Relaxed structures from a DFT study of these cases:
- a Ga dangling bond (backed by three N) with added F near the interface of Al2SiO5 on GaN(0001)
- a Ga dangling bond (backed by three N) near the interface of Al2SiO5 on GaN(0001)

They can include metastable forms and reference structures, such as a clean host or a free molecule. Learned potentials proposed many of the starting structures, and made any amorphous part.

A periodic cell (Al30FGa75H4N75O76Si15, net moment 1 μB), relaxed in r2SCAN:
276
Lattice="11.4785 0 0 -0.4415 11.47 0 0.5053 -0.5656 23.5528" pbc="T T T"
N 3.608 0.916 0.012
N 0.474 1.664 0.042
N 10.295 7.859 0.035
N 7.246 8.605 0.036
N 9.361 10.862 0.008
N 2.703 3.97 0.059
N 8.081 5.554 0.07
Ga 8.471 0.729 0.499
Ga 5.402 1.493 0.5
Ga 10.656 3.062 0.518
Ga 3.65 7.534 0.527
Ga 2.28 2.196 0.633
Ga 7.573 3.735 0.55
Ga 4.515 4.519 0.577
Ga 1.418 5.296 0.603
Ga 9.884 6.019 0.586
Ga 6.705 6.828 0.623
Ga 0.6 8.321 0.635
Ga 5.857 9.832 0.558
Ga 2.834 10.547 0.574
Ga -0.33 11.306 0.57
Ga 8.944 9.084 0.718
N 10.656 3.081 2.424
N 8.493 0.695 2.478
N 5.399 1.445 2.481
N 7.6 3.739 2.517
N 4.506 4.492 2.548
N 3.625 7.56 2.526
N 5.858 9.882 2.525
N 2.773 10.612 2.539
N -0.315 11.275 2.46
N 2.284 2.184 2.596
N 1.436 5.294 2.561
N 9.828 6.055 2.551
N 6.727 6.811 2.579
N 0.575 8.316 2.571
N 8.955 9.107 2.634
Ga 0.457 1.68 2.772
Ga 6.737 0.189 3.165
Ga 3.648 0.913 3.194
Ga 8.947 2.479 3.19
Ga 5.84 3.23 3.167
Ga 2.744 3.998 3.191
Ga 11.145 4.78 3.184
Ga 8.052 5.525 3.177
Ga 4.951 6.286 3.167
Ga 1.894 7.056 3.225
Ga 10.279 7.822 3.225
Ga 7.169 8.595 3.205
Ga 4.093 9.337 3.174
Ga 1.016 10.104 3.203
Ga 9.398 10.911 3.239
F 10.734 1.343 4.148
N 6.737 0.177 5.131
N 5.82 3.235 5.128
N 11.143 4.728 5.143
N 8.045 5.53 5.142
N 4.947 6.295 5.128
N 4.069 9.352 5.142
N 3.66 0.924 5.153
N 8.875 2.505 5.178
N 2.755 3.997 5.151
N 1.868 7.052 5.175
N 10.273 7.81 5.177
N 7.149 8.585 5.159
N 0.981 10.127 5.167
N 9.359 10.822 5.214
Ga 8.502 0.685 5.8
Ga 5.422 1.449 5.781
N 0.636 1.706 5.771
Ga 7.571 3.755 5.792
Ga 4.516 4.524 5.776
Ga 1.424 5.259 5.798
Ga 9.82 6.021 5.776
Ga 6.706 6.8 5.769
Ga 3.641 7.567 5.796
Ga 0.556 8.336 5.823
Ga 8.914 9.062 5.818
Ga 5.832 9.865 5.789
Ga 2.749 10.618 5.821
Ga 2.442 2.237 5.874
Ga 10.648 2.988 5.861
Ga 11.114 11.32 5.919
N 5.386 1.457 7.733
N 7.584 3.739 7.748
N 4.497 4.514 7.732
N 1.429 5.267 7.75
N 9.83 6.034 7.725
N 6.7 6.792 7.724
N 3.642 7.559 7.744
N 5.824 9.865 7.747
N 8.502 0.68 7.761
N 10.667 2.995 7.816
N 0.569 8.35 7.783
N 8.922 9.073 7.774
N 2.742 10.611 7.792
N 11.555 -0.14 7.883
N 2.342 2.209 7.85
Ga 8.05 5.535 8.324
Ga 6.72 0.191 8.351
Ga 3.658 0.903 8.442
Ga 0.518 1.689 8.399
Ga 8.912 2.471 8.407
Ga 5.81 3.247 8.378
Ga 2.755 4.02 8.425
Ga 11.146 4.768 8.394
Ga 4.944 6.28 8.408
Ga 1.888 7.051 8.395
Ga 10.275 7.816 8.378
Ga 7.146 8.57 8.373
Ga 4.068 9.322 8.43
Ga 0.996 10.117 8.512
Ga 9.331 10.845 8.466
N 6.707 0.223 10.275
N 5.806 3.262 10.326
N 11.166 4.759 10.341
N 8.073 5.549 10.252
N 1.897 7.048 10.332
N 10.309 7.811 10.32
N 7.136 8.562 10.312
N 3.641 0.903 10.408
N 0.5 1.687 10.376
N 8.935 2.484 10.366
N 2.74 4.007 10.388
N 4.937 6.255 10.368
N 4.067 9.293 10.386
N 9.297 10.842 10.449
N 0.985 10.159 10.524
Ga 2.285 2.199 10.895
Ga 7.591 3.795 10.868
Ga 9.827 6.041 10.879
Ga 6.713 6.775 10.905
Ga 5.84 9.879 10.901
Ga 8.43 0.706 10.987
Ga 5.404 1.461 10.954
Ga 10.694 3.001 10.989
Ga 1.432 5.299 10.985
Ga 0.584 8.312 10.965
Ga 8.899 9.002 11.032
Ga 11.484 -0.07 11.064
Ga 4.499 4.508 11.065
Ga 3.641 7.518 11.122
Ga 2.82 10.581 11.141
H 8.978 8.585 12.502
O 6.017 10.353 12.607
O 7.564 3.837 12.717
O 9.788 5.678 12.725
O 6.831 6.406 12.693
O 5.453 1.816 12.812
O 2.234 2.093 12.759
O 0.977 8.167 12.775
O 11.089 0.374 12.921
O 8.343 1.088 12.851
O 11.096 3.157 12.899
O 4.162 4.163 12.932
O 1.186 5.452 12.883
O 3.574 7.069 12.902
O 3.321 10.417 12.903
Al 7.108 2.264 13.418
Al 0.616 1.782 13.525
Al 11.137 4.831 13.504
Al 8.184 5.431 13.524
Al 3.863 2.242 13.614
Al 2.151 6.665 13.8
Al 9.508 0.189 13.895
O 8.142 10.099 14.013
Si 6.454 10.088 14.097
Si 0.557 8.824 14.195
Al 6.345 7.049 14.295
O 1.334 10.212 14.447
Si 2.877 10.794 14.39
Si 4.276 4.769 14.463
O 10.495 8.887 14.467
O 8.122 7.037 14.632
O 5.941 8.661 14.63
O 3.462 0.892 14.653
Al 8.836 8.635 14.843
O 8.754 4.48 14.897
O 5.557 5.604 14.866
O 7.113 2.412 15.086
O 4.085 3.254 15.149
O 2.946 5.517 15.113
O 1.16 7.549 15.1
O 6.475 -0.267 15.155
O 0.793 1.747 15.199
O 11.197 5.25 15.279
O 9.733 0.767 15.472
O 3.556 10.28 15.853
Si 9.765 4.765 16.046
Al 0.099 6.764 16.442
O 8.636 9.242 16.415
Al 5.618 -0.368 16.648
Al 1.071 0.848 16.583
Si 6.676 2.452 16.579
O 5.312 1.531 16.845
Al 3.641 2.41 16.761
O 10.106 3.388 16.891
O 0.763 10.6 16.879
Al 9.494 1.375 17.017
O 1.763 3.528 16.996
Al 2.776 5.056 16.975
O 9.702 6.129 16.964
O 6.614 3.907 17.22
O 2.695 0.995 17.315
O 1.463 6.195 17.431
O 11.157 8.166 17.398
Al 2.662 10.654 17.401
O 7.776 1.616 17.524
Al 11.713 3.257 17.737
O 3.898 6.629 17.687
O 6.714 6.801 17.715
O 6.533 10.141 17.742
O 4.01 3.901 17.752
Si 8.146 9.714 17.823
O 11.311 1.405 17.894
Si 0.391 9.439 17.967
O 9.367 -0.267 18.224
Al 8.431 6.755 18.221
O 2.026 9.073 18.192
O 4.217 10.821 18.219
Al 2.421 7.345 18.442
Si 5.329 6.914 18.513
Al 5.566 4.095 18.591
O 8.439 8.462 18.821
Al 10.749 0.155 19.248
O 11.316 4.105 19.212
Al 5.454 10.079 19.215
O 11.241 10.202 19.208
O 8.811 5.319 19.262
O 4.983 8.317 19.276
Al 7.523 1.723 19.374
O 9.149 2.547 19.451
O 5.397 5.599 19.541
O 6.187 2.816 19.626
Si 9.735 4.098 19.67
O 7.099 0.068 19.942
O 2.087 6.97 20.044
O 10.683 0.907 20.892
O 5.365 10.031 21.082
O 1.757 -0.37 21.277
O 7.64 1.948 21.328
O 1.42 2.567 21.27
O 10.085 3.823 21.294
O 2.339 4.726 21.263
O 9.395 7.317 21.276
O 6.371 7.493 21.333
O 2.966 9.061 21.288
O 8.051 9.863 21.332
O 4.605 2.587 21.407
O 0.276 6.034 21.417
O 0.253 8.648 21.406
Al 9.414 2.139 21.508
Si 6.232 2.921 21.509
Al 0.456 4.249 21.485
O 6.697 4.463 21.488
Al 5.687 5.872 21.498
Si 2.444 6.349 21.477
O 4.071 6.677 21.49
Al 4.631 8.435 21.501
Si 6.766 10.812 21.474
Al 0.839 0.992 21.728
Al 7.94 8.145 21.688
Al 3.05 3.207 21.762
Si 10.884 7.326 21.826
Si 1.553 9.58 21.755
H 4.079 0.35 22.543
H 9.792 10.209 22.546
H 8.545 4.995 22.603
N 7.189 -0.342 23.252
N 2.329 6.515 23.346
N 9.445 1.93 23.389
N 6.316 2.69 23.414
N 11.706 4.208 23.432
N 5.487 5.715 23.521
N 4.642 8.733 23.475
N 1.543 9.538 23.523

A periodic cell (Al30FGa75H4N75O76Si15, charge +1), relaxed in r2SCAN:
276
Lattice="11.4785 0 0 -0.4415 11.47 0 0.5053 -0.5656 23.5528" pbc="T T T"
N 0.468 1.693 0.042
N 2.698 3.998 0.045
N 7.231 8.611 0.018
N 0.999 10.155 0.043
N 9.336 10.886 0.032
N 8.075 5.568 0.072
N 10.289 7.87 0.065
Ga 8.42 0.744 0.476
Ga 5.373 1.504 0.484
Ga 7.56 3.751 0.535
Ga 3.637 7.541 0.521
Ga 5.849 9.836 0.542
Ga 2.271 2.218 0.601
Ga 10.668 3.037 0.605
Ga 4.508 4.533 0.558
Ga 1.412 5.314 0.603
Ga 9.874 6.03 0.599
Ga 6.692 6.838 0.604
Ga 2.831 10.553 0.576
Ga -0.371 11.374 0.634
Ga 0.59 8.357 0.665
Ga 8.923 9.09 0.7
N 11.132 0.102 2.468
N 8.325 0.736 2.451
N 5.337 1.464 2.473
N 2.323 2.243 2.538
N 7.588 3.756 2.51
N 4.512 4.509 2.537
N 3.619 7.556 2.531
N 5.869 9.872 2.516
N 2.845 10.598 2.538
N 10.656 3.061 2.594
N 1.423 5.302 2.568
N 9.822 6.081 2.565
N 6.713 6.799 2.567
N 0.578 8.362 2.608
N 8.909 9.074 2.618
Ga 0.539 1.811 2.971
Ga 8.884 2.467 3.143
Ga 5.821 3.231 3.143
Ga 6.626 0.197 3.158
Ga 3.599 0.922 3.177
Ga 2.763 4.023 3.162
Ga 11.134 4.828 3.206
Ga 8.046 5.536 3.169
Ga 4.949 6.285 3.161
Ga 1.895 7.051 3.234
Ga 10.278 7.858 3.233
Ga 7.143 8.563 3.197
Ga 4.137 9.315 3.172
Ga 9.108 10.891 3.187
Ga 1.239 9.998 3.394
N 0.618 0.055 3.651
N 6.707 0.169 5.127
N 8.925 2.446 5.114
N 5.825 3.213 5.114
N 2.763 3.975 5.137
N 8.051 5.51 5.136
N 4.958 6.278 5.126
N 4.116 9.323 5.144
N 9.273 10.842 5.131
N 3.611 0.897 5.154
N 11.146 4.789 5.159
N 1.901 6.989 5.182
N 10.284 7.832 5.185
N 7.156 8.559 5.153
N 1.15 9.909 5.341
F 0.595 2.008 5.416
Ga 11.131 11.116 5.583
Ga 8.468 0.675 5.801
Ga 5.406 1.435 5.781
Ga 7.571 3.733 5.762
Ga 4.535 4.521 5.774
Ga 1.45 5.236 5.816
Ga 9.801 6.065 5.784
Ga 6.709 6.782 5.777
Ga 3.659 7.549 5.805
Ga 8.903 9.059 5.804
Ga 5.855 9.842 5.798
Ga 2.537 2.263 5.909
Ga 10.516 3.155 5.87
Ga 0.588 8.207 5.905
Ga 2.833 10.57 5.898
N 11.585 -0.106 7.633
N 8.497 0.682 7.737
N 5.385 1.449 7.727
N 7.601 3.72 7.714
N 4.506 4.498 7.727
N 9.832 6.022 7.724
N 6.71 6.783 7.726
N 8.938 9.076 7.75
N 5.84 9.852 7.75
N 2.33 2.193 7.803
N 10.685 2.98 7.751
N 1.443 5.25 7.757
N 3.652 7.546 7.752
N 0.569 8.304 7.837
N 2.786 10.601 7.836
Ga 0.52 1.658 8.342
Ga 8.052 5.519 8.322
Ga 6.722 0.178 8.354
Ga 8.92 2.458 8.398
Ga 5.824 3.235 8.374
Ga 2.764 4.006 8.435
Ga 11.16 4.765 8.395
Ga 4.953 6.268 8.418
Ga 1.909 7.032 8.431
Ga 10.267 7.804 8.395
Ga 7.165 8.567 8.379
Ga 0.991 10.125 8.428
Ga 9.378 10.865 8.375
Ga 3.667 0.897 8.459
Ga 4.093 9.299 8.46
N 8.077 5.533 10.243
N 6.717 0.213 10.271
N 0.506 1.675 10.313
N 8.949 2.48 10.342
N 5.817 3.25 10.316
N 11.173 4.746 10.329
N 10.301 7.795 10.321
N 7.154 8.557 10.315
N 3.647 0.901 10.407
N 2.746 3.993 10.384
N 4.944 6.244 10.373
N 1.907 7.034 10.353
N 4.082 9.276 10.402
N 9.327 10.857 10.358
N 0.978 10.161 10.458
Ga 2.283 2.187 10.888
Ga 7.599 3.783 10.869
Ga 9.829 6.027 10.881
Ga 6.724 6.767 10.904
Ga 0.582 8.314 10.945
Ga 5.853 9.87 10.917
Ga 11.493 -0.076 11.037
Ga 8.45 0.696 10.96
Ga 5.414 1.45 10.958
Ga 10.707 2.987 10.976
Ga 1.438 5.287 10.998
Ga 8.922 9.026 11.002
Ga 4.51 4.494 11.07
Ga 3.647 7.507 11.145
Ga 2.814 10.568 11.121
H 9.061 8.748 12.493
O 6.02 10.358 12.616
O 2.227 2.078 12.744
O 7.572 3.818 12.712
O 9.788 5.663 12.719
O 6.838 6.395 12.687
O 8.357 1.069 12.827
O 5.459 1.806 12.808
O 0.947 8.183 12.752
O 11.09 0.361 12.891
O 11.102 3.144 12.876
O 4.159 4.148 12.929
O 1.183 5.44 12.888
O 3.573 7.055 12.918
O 3.3 10.397 12.884
Al 7.119 2.243 13.416
Al 0.614 1.765 13.518
Al 11.133 4.815 13.509
Al 8.185 5.419 13.525
Al 3.862 2.227 13.608
Al 2.16 6.635 13.822
Al 9.509 0.166 13.888
O 8.138 10.081 14.035
Si 6.45 10.075 14.107
Si 0.546 8.813 14.185
Al 6.344 7.037 14.293
O 1.322 10.202 14.443
Si 2.866 10.776 14.377
Si 4.281 4.748 14.465
O 10.489 8.864 14.494
O 3.456 0.874 14.631
O 8.12 7.026 14.628
O 5.929 8.646 14.623
O 8.762 4.465 14.889
O 5.566 5.583 14.856
Al 8.831 8.62 14.873
O 7.124 2.394 15.084
O 4.087 3.233 15.144
O 2.953 5.498 15.119
O 1.159 7.537 15.085
O 6.473 -0.278 15.161
O 0.788 1.744 15.19
O 11.193 5.244 15.28
O 9.738 0.755 15.461
O 3.548 10.269 15.841
Si 9.762 4.759 16.047
Al 0.091 6.764 16.44
O 8.62 9.214 16.446
Al 5.607 -0.372 16.648
Al 1.066 0.851 16.58
Si 6.682 2.445 16.576
O 5.316 1.526 16.846
Al 3.644 2.406 16.766
O 10.103 3.381 16.889
O 0.749 10.601 16.878
Al 9.499 1.373 17.005
O 1.759 3.522 17.004
Al 2.77 5.05 16.984
O 9.689 6.125 16.962
O 6.614 3.902 17.213
O 2.694 0.991 17.299
O 1.454 6.192 17.427
O 11.152 8.164 17.402
Al 2.649 10.647 17.385
O 7.786 1.618 17.527
Al 11.707 3.258 17.744
O 3.883 6.622 17.693
O 6.698 6.802 17.725
O 4.013 3.897 17.751
Si 8.135 9.708 17.848
O 6.523 10.137 17.757
O 11.304 1.403 17.894
Si 0.383 9.44 17.969
O 9.36 -0.274 18.236
Al 8.419 6.755 18.224
O 2.018 9.073 18.185
O 4.201 10.818 18.21
Al 2.404 7.346 18.441
Si 5.31 6.915 18.52
Al 5.57 4.099 18.586
O 8.421 8.456 18.853
O 11.309 4.121 19.209
Al 5.43 10.078 19.212
O 11.241 10.203 19.217
Al 10.745 0.154 19.254
O 8.805 5.329 19.273
O 4.949 8.316 19.282
Al 7.534 1.729 19.376
O 9.152 2.559 19.467
O 5.381 5.597 19.546
O 6.203 2.83 19.632
Si 9.734 4.111 19.676
O 7.076 0.086 19.948
O 2.058 6.998 20.048
O 10.676 0.915 20.901
O 5.339 10.034 21.076
O 1.75 -0.351 21.303
O 7.649 1.961 21.345
O 1.414 2.586 21.275
O 10.091 3.84 21.306
O 2.316 4.748 21.277
O 9.393 7.313 21.299
O 6.351 7.499 21.326
O 8.031 9.873 21.333
O 4.604 2.612 21.399
O 2.929 9.056 21.365
Al 9.421 2.155 21.522
Si 6.235 2.936 21.496
Al 0.449 4.252 21.519
O 6.695 4.479 21.498
Al 5.666 5.878 21.487
O 0.288 6.049 21.467
Si 2.408 6.375 21.483
O 4.045 6.683 21.497
Al 4.609 8.437 21.502
O 0.23 8.674 21.456
Si 6.741 10.817 21.465
Al 0.829 1.014 21.733
Al 3.048 3.232 21.748
Al 7.926 8.149 21.663
Si 1.523 9.61 21.809
Si 10.877 7.338 21.856
H 4.059 0.333 22.528
H 8.55 5.012 22.604
H 9.789 10.238 22.567
N 7.158 -0.334 23.241
N 9.453 1.948 23.425
N 6.307 2.699 23.413
N 2.31 6.541 23.369
N 4.094 0.355 23.549
N 11.687 4.193 23.491
N 5.474 5.727 23.517
N 4.633 8.738 23.478

A periodic cell (Al30FGa75H4N75O76Si15, charge +1), relaxed in r2SCAN:
276
Lattice="11.4785 0 0 -0.4415 11.47 0 0.5053 -0.5656 23.5528" pbc="T T T"
N 3.583 0.927 0.026
N 0.468 1.669 0.038
N 7.241 8.612 0.032
N 1.012 10.128 0.008
N 9.384 10.877 0.044
N 2.693 3.964 0.077
N 8.075 5.56 0.074
N 10.288 7.856 0.051
Ga 8.445 0.727 0.463
Ga 5.381 1.498 0.491
Ga 7.573 3.736 0.544
Ga 3.634 7.541 0.517
Ga 5.85 9.841 0.545
Ga 10.686 3.028 0.607
Ga 4.502 4.519 0.577
Ga 1.414 5.3 0.613
Ga 9.881 6.014 0.594
Ga 6.7 6.837 0.617
Ga 0.589 8.336 0.643
Ga 2.821 10.556 0.577
Ga 2.233 2.193 0.684
Ga 8.941 9.095 0.709
Ga -0.321 11.372 0.678
N 8.405 0.672 2.401
N 5.383 1.452 2.478
N 10.709 3.063 2.519
N 7.592 3.749 2.513
N 3.623 7.559 2.523
N 5.845 9.867 2.52
N 2.78 10.61 2.546
N 2.294 2.191 2.611
N 4.508 4.499 2.552
N 1.443 5.302 2.572
N 9.824 6.055 2.561
N 6.725 6.811 2.579
N 0.574 8.315 2.582
N 8.95 9.094 2.629
N -0.279 11.314 2.568
Ga 6.711 0.183 3.146
Ga 3.643 0.922 3.198
Ga 8.929 2.461 3.171
Ga 5.839 3.227 3.166
Ga 2.751 3.986 3.197
Ga 11.153 4.784 3.197
Ga 8.051 5.523 3.183
Ga 4.954 6.284 3.169
Ga 1.898 7.053 3.231
Ga 10.279 7.82 3.232
Ga 7.167 8.593 3.205
Ga 4.095 9.332 3.174
Ga 1.031 10.094 3.222
Ga 9.37 10.901 3.232
Ga 0.512 1.688 3.254
F 10.213 1.19 3.967
N 6.732 0.182 5.12
N 5.815 3.242 5.129
N 8.037 5.544 5.147
N 4.942 6.293 5.13
N 4.077 9.35 5.141
N 3.653 0.928 5.159
N 8.845 2.545 5.204
N 2.749 3.997 5.157
N 11.147 4.752 5.152
N 1.872 7.059 5.179
N 10.275 7.802 5.182
N 7.147 8.582 5.16
N 0.997 10.113 5.178
N 9.349 10.775 5.244
N 0.628 1.712 5.255
Ga 11.565 -0.09 5.831
Ga 8.503 0.695 5.789
Ga 5.409 1.457 5.781
Ga 10.679 2.964 5.789
Ga 7.553 3.781 5.812
Ga 4.499 4.521 5.783
Ga 1.426 5.268 5.802
Ga 9.816 6.02 5.785
Ga 6.693 6.808 5.779
Ga 3.639 7.573 5.803
Ga 0.552 8.343 5.832
Ga 8.913 9.044 5.842
Ga 5.835 9.875 5.789
Ga 2.755 10.623 5.823
Ga 2.351 2.219 5.851
N 8.503 0.682 7.75
N 5.39 1.46 7.731
N 10.7 2.972 7.747
N 4.5 4.513 7.734
N 1.437 5.27 7.748
N 9.833 6.027 7.729
N 6.699 6.795 7.73
N 3.646 7.56 7.746
N 5.83 9.866 7.745
N 11.573 -0.105 7.806
N 2.328 2.205 7.816
N 7.584 3.747 7.759
N 0.57 8.351 7.786
N 8.927 9.062 7.791
N 2.752 10.612 7.788
Ga 8.053 5.539 8.337
Ga 6.727 0.193 8.352
Ga 3.654 0.913 8.431
Ga 0.532 1.69 8.4
Ga 8.936 2.472 8.379
Ga 5.814 3.244 8.388
Ga 2.756 4.005 8.419
Ga 11.156 4.748 8.375
Ga 4.944 6.276 8.42
Ga 1.892 7.05 8.403
Ga 10.282 7.807 8.39
Ga 7.149 8.573 8.388
Ga 4.075 9.323 8.435
Ga 9.354 10.855 8.43
Ga 0.996 10.132 8.486
N 6.713 0.223 10.273
N 8.948 2.488 10.34
N 5.808 3.262 10.327
N 11.169 4.75 10.321
N 8.075 5.551 10.257
N 1.899 7.048 10.332
N 10.314 7.803 10.323
N 7.14 8.563 10.323
N 3.643 0.905 10.396
N 0.505 1.687 10.365
N 2.743 4.005 10.38
N 4.939 6.255 10.373
N 4.072 9.293 10.384
N 9.311 10.849 10.412
N 0.983 10.164 10.496
Ga 2.288 2.2 10.897
Ga 7.597 3.792 10.865
Ga 9.833 6.034 10.882
Ga 6.714 6.777 10.919
Ga 5.84 9.884 10.912
Ga 8.441 0.711 10.971
Ga 5.405 1.46 10.957
Ga 10.698 2.999 10.991
Ga 1.432 5.297 10.984
Ga 0.586 8.318 10.964
Ga 8.909 9.017 11.019
Ga 11.487 -0.068 11.061
Ga 4.498 4.507 11.074
Ga 3.638 7.522 11.131
Ga 2.816 10.585 11.133
H 9.025 8.641 12.496
O 6.01 10.355 12.616
O 7.573 3.827 12.71
O 9.791 5.671 12.72
O 6.831 6.398 12.698
O 8.35 1.081 12.837
O 5.455 1.812 12.809
O 2.234 2.089 12.755
O 0.965 8.174 12.766
O 11.09 0.369 12.91
O 11.1 3.153 12.891
O 4.162 4.159 12.932
O 1.183 5.45 12.877
O 3.568 7.067 12.903
O 3.312 10.408 12.891
Al 7.114 2.256 13.418
Al 0.617 1.775 13.524
Al 11.137 4.825 13.509
Al 8.188 5.424 13.524
Al 3.865 2.235 13.616
Al 2.153 6.652 13.809
Al 9.507 0.179 13.892
O 8.138 10.087 14.015
Si 6.45 10.08 14.106
Si 0.55 8.82 14.193
Al 6.348 7.041 14.307
O 1.329 10.208 14.441
Si 2.873 10.784 14.384
Si 4.277 4.759 14.468
O 10.49 8.885 14.472
O 3.461 0.882 14.642
O 8.126 7.031 14.631
O 5.936 8.651 14.629
O 8.759 4.47 14.89
O 5.559 5.594 14.867
Al 8.835 8.629 14.86
O 7.112 2.405 15.086
O 4.083 3.244 15.149
O 2.946 5.509 15.112
O 1.154 7.542 15.092
O 6.476 -0.273 15.161
O 0.787 1.741 15.197
O 11.195 5.244 15.28
O 9.729 0.758 15.468
O 3.552 10.271 15.846
Si 9.763 4.757 16.046
Al 0.092 6.759 16.443
O 8.623 9.235 16.428
Al 5.609 -0.367 16.65
Al 1.063 0.843 16.583
Si 6.675 2.448 16.579
O 5.309 1.53 16.847
Al 3.633 2.408 16.769
O 10.104 3.378 16.886
O 0.753 10.593 16.875
Al 9.493 1.373 17.014
O 1.764 3.52 16.995
Al 2.771 5.051 16.978
O 9.694 6.122 16.962
O 6.611 3.904 17.219
O 2.69 0.988 17.306
O 1.457 6.19 17.427
O 11.149 8.161 17.398
Al 2.651 10.646 17.391
O 7.778 1.619 17.529
Al 11.711 3.253 17.735
O 3.891 6.624 17.683
O 6.705 6.801 17.717
O 4.008 3.9 17.755
Si 8.138 9.712 17.837
O 6.525 10.138 17.753
O 11.306 1.401 17.894
Si 0.383 9.435 17.968
O 9.36 -0.27 18.232
Al 8.424 6.752 18.222
O 2.018 9.069 18.188
O 4.205 10.818 18.212
Al 2.413 7.342 18.437
Si 5.317 6.914 18.511
Al 5.564 4.097 18.59
O 8.43 8.457 18.834
O 11.313 4.115 19.2
Al 5.435 10.075 19.21
O 11.236 10.198 19.211
Al 10.744 0.153 19.253
O 8.807 5.324 19.269
O 4.96 8.312 19.28
Al 7.53 1.732 19.379
O 9.151 2.555 19.461
O 5.388 5.601 19.543
O 6.194 2.83 19.637
Si 9.739 4.106 19.67
O 7.084 0.085 19.949
O 2.078 6.969 20.038
O 10.676 0.908 20.898
O 5.346 10.029 21.07
O 1.752 -0.365 21.283
O 7.647 1.968 21.343
O 1.412 2.57 21.281
O 10.095 3.837 21.298
O 2.333 4.725 21.288
O 9.392 7.302 21.291
O 6.358 7.497 21.336
O 2.937 9.049 21.329
O 8.037 9.865 21.332
O 4.604 2.596 21.415
O 0.234 8.658 21.432
Al 9.424 2.152 21.52
Si 6.23 2.929 21.503
Al 0.457 4.24 21.516
O 6.684 4.476 21.504
Al 5.667 5.879 21.478
O 0.301 6.041 21.453
Si 2.415 6.353 21.478
O 4.051 6.678 21.501
Al 4.611 8.435 21.492
Si 6.747 10.809 21.462
Al 0.829 0.994 21.736
Al 7.935 8.146 21.673
Al 3.043 3.2 21.777
Si 10.88 7.326 21.841
Si 1.53 9.595 21.785
H 4.039 0.364 22.558
H 8.544 5.006 22.606
H 9.889 10.226 22.578
N 7.163 -0.339 23.233
N 9.461 1.942 23.411
N 6.311 2.696 23.421
N 2.319 6.522 23.363
N 11.699 4.19 23.47
N 5.481 5.717 23.527
N 4.634 8.737 23.477
